Relaxed point defects in SnS2 (P63mc)

Each is one defect in a periodic cell, named by the atoms that it adds and removes. Nearby atoms may have rearranged, and its site needn't be the most stable one. Unless it was free, the lattice is the bulk crystal's, which may come from another functional.

One S vacancy (S35Sn18, charge +2), relaxed in r2SCAN+rVV10:
53
Lattice="10.9826 0 0 5.4913 9.5112 0 0 0 11.9441" pbc="T T T"
Sn 3.679 2.126 0.037
Sn 7.307 2.122 0.045
Sn 5.49 5.265 0.047
Sn 9.149 5.283 0.011
Sn 12.813 5.283 0.003
Sn 10.981 8.459 0.003
S 9.212 3.143 1.457
S 12.761 3.136 1.457
S 5.498 3.176 1.526
S 7.324 6.412 1.458
S 10.99 6.351 1.455
S 14.646 6.405 1.471
S 9.097 9.494 1.461
S 12.864 9.491 1.473
S 3.67 2.12 4.517
S 7.333 2.119 4.514
S 10.992 2.11 4.513
S 5.504 5.294 4.514
S 9.155 5.288 4.517
S 12.827 5.287 4.512
S 7.321 8.465 4.509
S 10.993 8.47 4.509
S 14.661 8.469 4.508
Sn 1.832 1.055 5.979
Sn 5.495 1.059 5.982
Sn 9.155 1.057 5.98
Sn 3.667 4.229 5.98
Sn 7.32 4.224 5.982
Sn 10.984 4.224 5.973
Sn 5.492 7.402 5.977
Sn 9.153 7.404 5.969
Sn 12.819 7.402 5.967
S 5.483 3.164 7.449
S 9.148 3.163 7.446
S 12.807 3.162 7.443
S 7.317 6.339 7.439
S 10.979 6.338 7.428
S 14.637 6.339 7.442
S 9.144 9.507 7.446
S 12.811 9.505 7.445
S 16.467 9.507 7.443
S 10.971 4.313 10.373
S 9.219 7.343 10.376
S 12.748 7.356 10.387
S 1.776 1.025 10.525
S 5.486 1.049 10.502
S 9.205 1.018 10.548
S 3.652 4.223 10.504
S 7.319 4.221 10.512
S 5.484 7.458 10.555
Sn 10.987 2.325 11.767
Sn 7.506 8.357 11.771
Sn 14.459 8.353 11.801

One S vacancy (S35Sn18, charge -2), loosely relaxed in r2SCAN+rVV10:
53
Lattice="10.9826 0 0 5.4913 9.5112 0 0 0 11.9441" pbc="T T T"
Sn 9.116 5.218 0.068
Sn 12.793 5.189 0.059
Sn 10.921 8.429 0.052
Sn 7.194 8.554 0.096
Sn 11.043 1.843 0.308
S 5.497 3.13 1.405
S 14.694 6.46 1.38
S 12.951 9.428 1.372
S 7.293 6.225 1.519
S 10.999 6.322 1.51
S 3.77 0.038 1.562
S 2.019 3.245 1.6
S 8.991 3.193 1.56
S 11.003 2.143 4.486
S 3.675 2.161 4.503
S 7.343 2.158 4.498
S 5.492 5.334 4.504
S 9.166 5.323 4.479
S 12.841 5.327 4.47
S 7.317 8.518 4.477
S 11.011 8.491 4.473
S 14.685 8.52 4.493
Sn 11.001 4.274 5.938
Sn 9.158 7.445 5.929
Sn 12.82 7.436 5.945
Sn 1.842 1.105 5.976
Sn 5.497 1.099 5.954
Sn 9.165 1.104 5.973
Sn 3.66 4.276 5.975
Sn 7.326 4.27 5.956
Sn 5.503 7.452 5.968
S 3.661 0.023 7.421
S 10.991 0.049 7.445
S 7.32 0.051 7.419
S 5.493 3.221 7.434
S 9.16 3.225 7.42
S 12.796 3.223 7.441
S 7.329 6.387 7.418
S 10.962 6.381 7.407
S 14.641 6.414 7.432
S 5.431 7.284 10.322
S 9.102 0.979 10.394
S 1.958 1.119 10.369
S 7.329 4.186 10.434
S 12.627 7.241 10.405
S 5.519 0.988 10.489
S 3.656 4.209 10.496
S 9.068 7.37 10.601
S 10.959 4.038 10.681
Sn 14.51 8.317 11.579
Sn 3.653 2.072 11.924
Sn 7.361 2.085 11.917
Sn 5.527 5.269 11.916

One S vacancy (S35Sn18, charge +1, atomic moments summing to 0.6 μB), relaxed in r2SCAN+rVV10:
53
Lattice="10.9826 0 0 5.4913 9.5112 0 0 0 11.9441" pbc="T T T"
Sn 7.296 2.104 0.032
Sn 5.469 5.268 0.038
Sn 9.134 5.279 0.02
Sn 12.832 5.303 0.041
Sn 11.005 8.461 0.039
Sn 14.652 8.457 0.164
S 9.207 3.139 1.439
S 12.716 3.081 1.406
S 7.317 6.407 1.448
S 9.023 9.479 1.41
S 5.469 3.162 1.489
S 10.967 6.337 1.476
S 7.236 0.047 1.557
S 3.654 6.242 1.565
S 3.674 2.126 4.515
S 7.338 2.134 4.511
S 11 2.111 4.506
S 5.524 5.29 4.52
S 9.162 5.295 4.506
S 12.826 5.282 4.502
S 7.324 8.467 4.493
S 10.99 8.471 4.498
S 14.673 8.477 4.498
Sn 12.825 7.405 5.947
Sn 1.835 1.052 5.97
Sn 5.504 1.063 5.972
Sn 9.158 1.069 5.975
Sn 3.672 4.237 5.975
Sn 7.338 4.228 5.988
Sn 10.985 4.229 5.965
Sn 5.503 7.404 5.972
Sn 9.154 7.407 5.958
S 3.661 0 7.433
S 1.827 3.164 7.428
S 5.488 3.168 7.442
S 7.327 6.343 7.438
S 10.99 6.349 7.413
S 14.642 6.35 7.431
S 12.818 9.502 7.431
S 16.464 9.509 7.437
S 9.163 3.169 7.453
S 10.985 4.359 10.384
S 9.256 7.338 10.388
S 1.755 1.012 10.454
S 5.467 1.028 10.49
S 9.149 1.062 10.492
S 3.628 4.217 10.493
S 7.307 4.215 10.516
S 5.495 7.378 10.489
S 12.904 7.447 10.574
Sn 10.946 2.303 11.691
Sn 7.455 8.332 11.703
Sn 3.651 2.108 11.934

One Sn vacancy (S36Sn17, charge -4), loosely relaxed in r2SCAN+rVV10:
53
Lattice="10.9826 0 0 5.4913 9.5112 0 0 0 11.9441" pbc="T T T"
Sn 3.534 2.119 0.005
Sn 7.444 2.131 0.005
Sn 9.201 5.179 0.017
Sn 12.739 5.179 0.021
Sn 10.977 8.444 0.044
Sn 7.251 8.563 0.007
Sn 14.702 8.551 0.012
S 5.497 3.156 1.4
S 7.333 6.359 1.401
S 14.639 6.356 1.408
S 3.674 0.006 1.513
S 7.31 0.013 1.505
S 1.937 3.236 1.543
S 9.062 3.23 1.534
S 10.98 6.352 1.532
S 5.485 9.417 1.518
S 3.673 2.113 4.478
S 7.346 2.115 4.485
S 11.001 2.118 4.492
S 5.505 5.287 4.461
S 9.169 5.282 4.483
S 12.829 5.282 4.477
S 7.331 8.457 4.481
S 10.998 8.45 4.468
S 14.657 8.456 4.481
Sn 5.494 1.051 5.947
Sn 3.673 4.226 5.939
Sn 7.324 4.231 5.942
Sn 5.499 7.393 5.942
Sn 9.163 7.399 5.946
Sn 12.817 7.396 5.947
Sn 1.84 1.053 5.965
Sn 9.164 1.053 5.963
Sn 10.995 4.23 5.964
S 1.842 3.169 7.431
S 5.494 3.174 7.419
S 9.146 3.172 7.427
S 3.672 6.331 7.418
S 7.317 6.335 7.421
S 10.987 6.344 7.435
S 5.493 9.494 7.434
S 9.155 9.497 7.434
S 12.809 9.505 7.427
S 1.905 1.01 10.443
S 9.03 0.982 10.436
S 7.299 4.235 10.435
S 10.968 4.334 10.443
S 5.48 7.378 10.441
S 3.657 4.237 10.451
S 5.475 1.062 10.572
S 9.127 7.378 10.573
S 12.813 7.365 10.569
Sn 5.49 5.286 11.923

One Sn vacancy (S36Sn17, charge -3, atomic moments summing to 0.7 μB), relaxed in r2SCAN+rVV10:
53
Lattice="10.9826 0 0 5.4913 9.5112 0 0 0 11.9441" pbc="T T T"
Sn 9.198 5.192 0.016
Sn 7.258 8.548 0.021
Sn 10.972 8.452 0.044
Sn 7.413 2.128 0.059
Sn 14.701 8.531 0.062
S 5.456 3.165 1.427
S 7.329 6.348 1.417
S 14.614 6.319 1.424
S 3.673 0.018 1.506
S 7.306 0 1.529
S 1.884 3.205 1.465
S 9.058 3.232 1.541
S 10.995 6.354 1.508
S 5.494 9.386 1.55
S 3.675 2.113 4.485
S 7.337 2.119 4.477
S 11 2.119 4.488
S 5.508 5.288 4.472
S 9.171 5.29 4.484
S 12.829 5.286 4.487
S 7.342 8.461 4.483
S 10.997 8.459 4.466
S 14.661 8.455 4.477
Sn 5.504 1.05 5.943
Sn 9.161 1.055 5.947
Sn 3.672 4.225 5.945
Sn 7.331 4.229 5.941
Sn 5.503 7.398 5.94
Sn 9.168 7.401 5.946
Sn 12.817 7.405 5.941
Sn 1.839 1.056 5.961
Sn 10.992 4.226 5.962
S 1.837 3.167 7.429
S 5.495 3.163 7.413
S 9.146 3.162 7.423
S 3.663 6.337 7.409
S 7.321 6.335 7.415
S 10.99 6.343 7.423
S 5.488 9.501 7.423
S 9.164 9.505 7.421
S 12.818 9.507 7.422
S 1.902 0.994 10.439
S 3.662 4.226 10.44
S 10.958 4.344 10.434
S 9.083 1.02 10.504
S 5.513 1.059 10.542
S 7.295 4.211 10.469
S 5.469 7.383 10.466
S 9.129 7.391 10.563
S 12.828 7.417 10.551
Sn 3.555 2.101 11.91
Sn 12.743 5.203 11.91
Sn 5.485 5.287 11.93

One interstitial Sn atom (S36Sn19, charge +4), loosely relaxed in r2SCAN+rVV10:
55
Lattice="10.9826 0 0 5.4913 9.5112 0 0 0 11.9441" pbc="T T T"
S 14.594 6.366 1.335
S 12.825 9.451 1.339
S 0.055 0.031 1.449
S 3.62 0.031 1.432
S 1.838 3.111 1.432
S 9.188 3.14 1.416
S 5.462 3.151 1.41
S 11.024 6.347 1.356
S 7.323 6.367 1.424
Sn 1.84 1.075 2.945
S 9.201 5.329 4.439
S 7.334 2.092 4.468
S 5.468 5.329 4.466
S 12.825 5.301 4.495
S 10.991 8.472 4.489
S 14.661 8.474 4.502
S 3.584 2.083 4.562
S 11.093 2.072 4.569
S 7.328 8.592 4.573
Sn 7.336 4.248 5.845
Sn 5.55 1.015 5.983
Sn 9.097 1.018 5.997
Sn 3.65 4.318 5.986
Sn 10.994 4.317 5.971
Sn 5.42 7.386 6.002
Sn 9.227 7.383 5.974
Sn 12.818 7.414 5.964
Sn 1.834 1.071 6.346
S 5.467 3.164 7.335
S 9.172 3.171 7.342
S 7.325 6.372 7.348
S 12.797 3.28 7.5
S 11 6.36 7.458
S 14.62 6.362 7.472
S 9.226 9.458 7.504
S 12.81 9.503 7.469
S 16.4 9.477 7.514
S 12.79 7.379 10.222
S 1.823 1.032 10.424
S 5.478 1.017 10.41
S 9.141 1.03 10.405
S 3.635 4.22 10.399
S 7.305 4.205 10.436
S 10.973 4.213 10.408
S 5.475 7.376 10.406
S 9.142 7.38 10.428
Sn 12.801 5.368 11.73
Sn 14.546 8.385 11.717
Sn 3.689 2.121 11.806
Sn 10.946 2.111 11.813
Sn 7.302 8.404 11.829
Sn 11.057 8.387 11.756
Sn 7.315 2.109 11.91
Sn 5.493 5.268 11.911
Sn 9.132 5.26 11.915

One interstitial Sn atom (S36Sn19, charge +2), loosely relaxed in r2SCAN+rVV10:
55
Lattice="10.9826 0 0 5.4913 9.5112 0 0 0 11.9441" pbc="T T T"
S 12.82 3.221 1.336
S 14.606 6.364 1.34
S 9.188 9.494 1.34
S 12.819 9.466 1.341
S 9.174 3.148 1.409
S 5.471 3.163 1.403
S 7.323 6.389 1.415
S 10.996 6.354 1.366
S 16.443 9.498 1.352
Sn 1.834 1.066 2.926
S 7.338 2.092 4.57
S 5.474 5.307 4.57
S 9.198 5.309 4.557
S 12.822 5.287 4.587
S 10.99 8.47 4.581
S 14.664 8.475 4.597
S 3.648 2.12 4.665
S 11.024 2.124 4.675
S 7.337 8.492 4.657
Sn 7.334 4.237 5.976
Sn 12.815 7.399 6.035
Sn 5.537 1.031 6.078
Sn 9.118 1.042 6.093
Sn 3.654 4.286 6.088
Sn 10.991 4.285 6.093
Sn 5.454 7.384 6.08
Sn 9.202 7.384 6.07
Sn 1.834 1.062 6.333
S 5.5 3.171 7.469
S 9.14 3.18 7.49
S 7.322 6.339 7.47
S 10.991 6.358 7.548
S 14.626 6.362 7.547
S 12.815 9.483 7.541
S 12.81 3.23 7.593
S 9.204 9.477 7.58
S 16.423 9.483 7.583
S 12.797 7.39 10.282
S 1.816 1.044 10.408
S 5.501 1.059 10.373
S 9.121 1.064 10.372
S 3.671 4.228 10.382
S 7.315 4.224 10.443
S 10.946 4.227 10.384
S 5.483 7.367 10.37
S 9.138 7.365 10.387
Sn 3.698 2.129 11.79
Sn 10.934 2.128 11.791
Sn 12.8 5.339 11.771
Sn 7.309 8.405 11.786
Sn 11.024 8.422 11.776
Sn 14.592 8.425 11.763
Sn 7.314 2.112 11.896
Sn 5.495 5.286 11.902
Sn 9.141 5.278 11.912

One interstitial Sn atom (S36Sn19, charge +3, atomic moments summing to 0.7 μB), loosely relaxed in r2SCAN+rVV10:
55
Lattice="10.9826 0 0 5.4913 9.5112 0 0 0 11.9441" pbc="T T T"
Sn 9.144 5.283 0.002
S 0.018 0.016 1.424
S 3.657 0.017 1.419
S 1.842 3.168 1.422
S 5.469 3.163 1.443
S 9.185 3.155 1.437
S 7.322 6.386 1.445
S 11.014 6.363 1.413
S 14.614 6.365 1.402
S 12.817 9.475 1.399
Sn 1.839 1.065 2.955
S 7.339 2.092 4.513
S 5.476 5.317 4.511
S 9.194 5.314 4.503
S 12.832 5.288 4.538
S 10.993 8.477 4.54
S 14.669 8.475 4.543
S 3.621 2.101 4.605
S 11.059 2.095 4.61
S 7.333 8.538 4.607
Sn 7.325 4.234 5.915
Sn 5.541 1.031 6.031
Sn 9.109 1.028 6.04
Sn 3.658 4.293 6.035
Sn 10.994 4.293 6.024
Sn 5.438 7.381 6.038
Sn 9.209 7.383 6.021
Sn 12.819 7.403 5.996
Sn 1.834 1.064 6.354
S 5.476 3.164 7.416
S 9.153 3.17 7.412
S 7.317 6.348 7.41
S 12.802 3.246 7.546
S 10.988 6.35 7.495
S 14.623 6.35 7.506
S 9.208 9.467 7.543
S 12.807 9.491 7.499
S 16.411 9.476 7.55
S 12.795 7.382 10.328
S 1.822 1.044 10.437
S 5.486 1.035 10.429
S 9.13 1.037 10.434
S 3.645 4.232 10.431
S 10.968 4.23 10.436
S 5.466 7.379 10.432
S 9.148 7.379 10.436
S 7.311 4.216 10.479
Sn 3.697 2.136 11.819
Sn 10.943 2.129 11.82
Sn 12.806 5.351 11.822
Sn 7.312 8.409 11.822
Sn 11.037 8.415 11.821
Sn 14.573 8.412 11.816
Sn 7.313 2.112 11.937
Sn 5.489 5.28 11.94

S in place of one Sn atom (S37Sn17, charge +1, atomic moments summing to 0.6 μB), relaxed in r2SCAN+rVV10:
54
Lattice="10.9826 0 0 5.4913 9.5112 0 0 0 11.9441" pbc="T T T"
Sn 7.322 2.103 0.005
S 10.971 2.112 0.004
Sn 5.484 5.277 0.043
Sn 9.144 5.265 0.007
Sn 12.803 5.267 0.002
Sn 7.301 8.457 0.003
Sn 14.636 8.457 0.012
S 3.651 0.001 1.433
S 10.968 0.151 1.437
S 9.278 3.082 1.433
S 12.684 3.098 1.419
S 10.976 6.333 1.435
S 12.802 9.508 1.443
S 5.483 3.161 1.483
S 7.325 6.345 1.49
S 14.634 6.339 1.488
S 3.678 2.124 4.507
S 7.344 2.126 4.502
S 11.004 2.126 4.509
S 5.512 5.302 4.502
S 9.174 5.299 4.503
S 12.829 5.296 4.502
S 7.346 8.475 4.506
S 10.997 8.471 4.522
S 14.662 8.474 4.5
Sn 1.838 1.069 5.975
Sn 5.504 1.072 5.98
Sn 9.169 1.07 5.967
Sn 3.675 4.236 5.961
Sn 7.334 4.235 5.961
Sn 10.994 4.229 5.966
Sn 5.505 7.41 5.961
Sn 9.156 7.403 5.981
Sn 12.828 7.403 5.97
S 3.655 0.009 7.444
S 7.336 0.005 7.436
S 1.84 3.181 7.432
S 5.496 3.177 7.434
S 9.152 3.175 7.43
S 3.667 6.344 7.425
S 7.319 6.34 7.432
S 10.987 6.332 7.439
S 5.494 9.509 7.433
S 5.476 1.049 10.456
S 1.672 1.136 10.523
S 9.264 1.119 10.535
S 10.975 4.026 10.531
S 3.646 4.216 10.502
S 7.313 4.21 10.508
S 5.474 7.392 10.51
S 9.125 7.373 10.459
S 12.807 7.376 10.46
Sn 3.638 2.108 11.936
Sn 10.97 8.444 11.893

Sn in place of one S atom (S35Sn19, charge -2), relaxed in r2SCAN+rVV10:
54
Lattice="10.9826 0 0 5.4913 9.5112 0 0 0 11.9441" pbc="T T T"
Sn 9.111 5.271 0.041
Sn 7.266 8.464 0.02
Sn 14.655 8.475 0.033
Sn 10.946 2.072 0.055
Sn 12.822 5.265 0.064
Sn 10.971 8.497 0.062
S 5.487 3.185 1.408
S 3.724 0.064 1.498
S 7.216 0.089 1.522
S 1.901 3.216 1.508
S 9.062 3.244 1.503
S 3.662 6.222 1.512
S 7.32 6.252 1.489
S 10.977 6.359 1.492
Sn 5.481 9.495 2.03
S 11.004 2.149 4.449
S 7.365 8.444 4.446
S 14.665 8.455 4.427
S 3.703 2.125 4.453
S 7.34 2.127 4.463
S 5.517 5.282 4.458
S 9.175 5.286 4.472
S 12.828 5.292 4.472
S 11.011 8.452 4.48
Sn 1.865 1.069 5.912
Sn 5.508 1.052 5.938
Sn 9.161 1.069 5.917
Sn 3.672 4.233 5.933
Sn 7.347 4.235 5.934
Sn 5.512 7.384 5.919
Sn 12.83 7.399 5.944
Sn 11.007 4.241 5.955
Sn 9.18 7.4 5.954
S 3.657 0.02 7.413
S 7.35 0.025 7.411
S 1.855 3.147 7.414
S 5.502 3.166 7.39
S 9.15 3.154 7.407
S 3.703 6.337 7.411
S 7.309 6.331 7.411
S 10.999 6.344 7.432
S 5.502 9.507 7.361
S 1.862 1.098 10.426
S 9.056 1.094 10.408
S 5.46 7.307 10.398
S 5.463 1.035 10.461
S 3.618 4.223 10.46
S 7.306 4.22 10.452
S 10.966 4.201 10.559
S 9.124 7.405 10.552
S 12.801 7.398 10.564
Sn 3.634 2.111 11.923
Sn 7.316 2.112 11.923
Sn 5.476 5.295 11.91
